Relaxed surfaces of Ti4CN2 (Cmcm)

Miller indices refer to the conventional cell with roughly a = 3.0 Å, b = 9.9 Å, c = 10.1 Å. A slab's termination, or an adsorbate's site, needn't be the most stable one. Unless it was free, the lattice is the bulk crystal's, which may come from another functional.

A (001) slab with S added as an adsorbate (8 C, 16 N, 1 S and 32 Ti atoms), relaxed in RPBE with the first 32 atoms held:
57
Lattice="6.0548 0 0 0 9.8938 0 0 0 24.8814" pbc="T T F"
Ti 0 4.578 6.214
Ti 3.027 4.578 6.214
C 1.514 5.865 6.619
C 4.541 5.865 6.619
Ti 1.514 2.248 7.481
Ti 4.541 2.248 7.481
Ti 0 7.211 7.456
Ti 3.027 7.211 7.456
N 1.514 8.579 7.913
N 4.541 8.579 7.913
N 0 3.578 7.964
N 3.027 3.578 7.964
Ti 1.514 4.951 8.652
Ti 4.541 4.951 8.652
Ti 0 9.81 8.667
Ti 3.027 9.81 8.667
N 1.514 1.358 9.312
N 4.541 1.358 9.312
N 0 6.305 9.312
N 3.027 6.305 9.312
Ti 0 2.729 9.851
Ti 3.027 2.729 9.851
Ti 1.514 7.676 9.851
Ti 4.541 7.676 9.851
Ti 1.514 0.501 11.191
Ti 4.541 0.501 11.191
C 1.514 3.938 11.191
C 4.541 3.938 11.191
Ti 0 5.448 11.191
Ti 3.027 5.448 11.191
C 0 8.885 11.191
C 3.027 8.885 11.191
Ti 3.031 2.731 12.506
Ti 6.051 2.731 12.506
Ti 1.514 7.632 12.515
Ti 4.541 7.634 12.541
N 1.514 1.387 13.073
N 4.541 1.39 13.074
N 0.003 6.303 13.099
N 3.024 6.303 13.099
Ti 3.042 0.014 13.711
Ti 6.04 0.014 13.711
Ti 1.514 4.825 13.658
Ti 4.541 4.864 13.701
N 1.514 8.563 14.324
N 4.541 8.531 14.427
N 0.002 3.635 14.459
N 3.026 3.635 14.459
Ti 1.514 2.261 14.924
Ti 4.541 2.283 14.918
Ti 0.022 7.221 14.932
Ti 3.006 7.221 14.932
C 3.038 0.924 15.764
C 6.045 0.924 15.764
Ti 1.514 9.497 16.121
Ti 4.541 9.575 16.167
S 1.514 7.205 16.965

A (001) slab (8 C, 16 N and 32 Ti atoms), relaxed in RPBE with the first 32 atoms held:
56
Lattice="6.0548 0 0 0 9.8938 0 0 0 24.8814" pbc="T T F"
Ti 0 4.578 6.214
Ti 3.027 4.578 6.214
C 1.514 5.865 6.619
C 4.541 5.865 6.619
Ti 1.514 2.248 7.481
Ti 4.541 2.248 7.481
Ti 0 7.211 7.456
Ti 3.027 7.211 7.456
N 1.514 8.579 7.913
N 4.541 8.579 7.913
N 0 3.578 7.964
N 3.027 3.578 7.964
Ti 1.514 4.951 8.652
Ti 4.541 4.951 8.652
Ti 0 9.81 8.667
Ti 3.027 9.81 8.667
N 1.514 1.358 9.312
N 4.541 1.358 9.312
N 0 6.305 9.312
N 3.027 6.305 9.312
Ti 0 2.729 9.851
Ti 3.027 2.729 9.851
Ti 1.514 7.676 9.851
Ti 4.541 7.676 9.851
Ti 1.514 0.501 11.191
Ti 4.541 0.501 11.191
C 1.514 3.938 11.191
C 4.541 3.938 11.191
Ti 0 5.448 11.191
Ti 3.027 5.448 11.191
C 0 8.885 11.191
C 3.027 8.885 11.191
Ti 0.001 2.733 12.511
Ti 3.028 2.733 12.51
Ti 1.514 7.638 12.525
Ti 4.542 7.638 12.525
N 1.514 1.391 13.079
N 4.542 1.392 13.078
N 0 6.309 13.101
N 3.028 6.309 13.1
Ti 0 0.012 13.721
Ti 3.028 0.012 13.721
Ti 1.514 4.865 13.718
Ti 4.542 4.865 13.718
N 1.514 8.534 14.405
N 4.541 8.534 14.404
N 0 3.635 14.466
N 3.028 3.634 14.465
Ti 1.514 2.276 14.925
Ti 4.542 2.276 14.925
Ti 0 7.217 14.913
Ti 3.028 7.216 14.912
C 0.001 0.926 15.757
C 3.028 0.926 15.757
Ti 1.514 9.533 16.161
Ti 4.542 9.534 16.161

A (001) slab with OH added as an adsorbate (8 C, 1 H, 16 N, 1 O and 32 Ti atoms), relaxed in RPBE with the first 32 atoms held:
58
Lattice="6.0548 0 0 0 9.8938 0 0 0 24.8814" pbc="T T F"
Ti 0 4.578 6.214
Ti 3.027 4.578 6.214
C 1.514 5.865 6.619
C 4.541 5.865 6.619
Ti 1.514 2.248 7.481
Ti 4.541 2.248 7.481
Ti 0 7.211 7.456
Ti 3.027 7.211 7.456
N 1.514 8.579 7.913
N 4.541 8.579 7.913
N 0 3.578 7.964
N 3.027 3.578 7.964
Ti 1.514 4.951 8.652
Ti 4.541 4.951 8.652
Ti 0 9.81 8.667
Ti 3.027 9.81 8.667
N 1.514 1.358 9.312
N 4.541 1.358 9.312
N 0 6.305 9.312
N 3.027 6.305 9.312
Ti 0 2.729 9.851
Ti 3.027 2.729 9.851
Ti 1.514 7.676 9.851
Ti 4.541 7.676 9.851
Ti 1.514 0.501 11.191
Ti 4.541 0.501 11.191
C 1.514 3.938 11.191
C 4.541 3.938 11.191
Ti 0 5.448 11.191
Ti 3.027 5.448 11.191
C 0 8.885 11.191
C 3.027 8.885 11.191
Ti 0.001 2.738 12.516
Ti 3.028 2.738 12.506
Ti 1.505 7.643 12.522
Ti 4.551 7.643 12.522
N 1.516 1.396 13.079
N 4.54 1.396 13.079
N 0 6.294 13.096
N 3.028 6.307 13.088
Ti 0.001 0.01 13.713
Ti 3.028 0.019 13.713
Ti 1.512 4.882 13.745
Ti 4.543 4.882 13.745
N 1.516 8.539 14.401
N 4.54 8.539 14.401
N 0.001 3.628 14.464
N 3.028 3.637 14.458
Ti 1.528 2.262 14.933
Ti 4.528 2.262 14.933
Ti 0 7.234 14.936
Ti 3.028 7.211 14.873
C 0 0.93 15.717
C 3.028 0.941 15.801
Ti 1.496 9.518 16.158
Ti 4.559 9.518 16.158
O 0.001 8.207 17.015
H -0.001 7.601 17.768

A (001) slab with OH added as an adsorbate (8 C, 1 H, 16 N, 1 O and 32 Ti atoms), relaxed in RPBE with the first 32 atoms held:
58
Lattice="6.0548 0 0 0 9.8938 0 0 0 24.8814" pbc="T T F"
Ti 0 4.578 6.214
Ti 3.027 4.578 6.214
C 1.514 5.865 6.619
C 4.541 5.865 6.619
Ti 1.514 2.248 7.481
Ti 4.541 2.248 7.481
Ti 0 7.211 7.456
Ti 3.027 7.211 7.456
N 1.514 8.579 7.913
N 4.541 8.579 7.913
N 0 3.578 7.964
N 3.027 3.578 7.964
Ti 1.514 4.951 8.652
Ti 4.541 4.951 8.652
Ti 0 9.81 8.667
Ti 3.027 9.81 8.667
N 1.514 1.358 9.312
N 4.541 1.358 9.312
N 0 6.305 9.312
N 3.027 6.305 9.312
Ti 0 2.729 9.851
Ti 3.027 2.729 9.851
Ti 1.514 7.676 9.851
Ti 4.541 7.676 9.851
Ti 1.514 0.501 11.191
Ti 4.541 0.501 11.191
C 1.514 3.938 11.191
C 4.541 3.938 11.191
Ti 0 5.448 11.191
Ti 3.027 5.448 11.191
C 0 8.885 11.191
C 3.027 8.885 11.191
Ti 0.005 2.731 12.506
Ti 3.023 2.731 12.506
Ti 1.514 7.628 12.537
Ti 4.541 7.63 12.521
N 1.514 1.391 13.075
N 4.541 1.389 13.073
N -0.001 6.304 13.106
N 3.028 6.304 13.106
Ti 4.541 4.817 13.644
Ti 0.01 0.017 13.7
Ti 3.017 0.017 13.7
Ti 1.514 4.87 13.719
N 4.541 8.561 14.335
N 1.514 8.54 14.4
N 3.032 3.63 14.46
N 6.05 3.63 14.46
Ti 1.514 2.276 14.917
Ti 4.541 2.251 14.923
Ti 3.035 7.236 14.938
Ti 6.047 7.236 14.938
C 3.03 0.916 15.764
C 6.052 0.916 15.764
Ti 4.541 9.475 16.119
Ti 1.514 9.56 16.145
O 4.541 7.227 16.503
H 4.541 6.726 17.331
